Relaxed crystal structures

RbTaB2O6 (Pmn21), relaxed in r2SCAN:
{"group": "Pmn2_1", "cell": {"a": 7.492, "b": 3.905, "c": 9.556}, "sites": [["Rb", "2a", 0, 0.0475, 0], ["Ta", "2a", 0, 0.3527, 0.3947], ["B", "4b", 0.1652, 0.5158, 0.682], ["O", "2a", 0, 0.545, 0.7492], ["O", "2a", 0, 0.8788, 0.3956], ["O", "4b", 0.1813, 0.3945, 0.55], ["O", "4b", 0.1906, 0.3779, 0.2553]]}

ErTa3O9 (P21/m), relaxed in r2SCAN:
{"group": "P2_1/m", "cell": {"a": 6.378, "b": 7.567, "c": 6.252, "beta": 95.41}, "sites": [["Er", "2e", 0.5553, 0.25, 0.9493], ["Ta", "2a", 0, 0, 0], ["Ta", "4f", 0.2669, -0.0012, 0.5761], ["O", "4f", 0.2914, 0.0382, 0.9306], ["O", "4f", 0.9609, -0.0257, 0.6809], ["O", "4f", 0.5766, 0.06, 0.6674], ["O", "2e", 0.2423, 0.25, 0.5897], ["O", "2e", 0.6847, 0.25, 0.3173], ["O", "2e", 0.9197, 0.25, -0.0392]]}
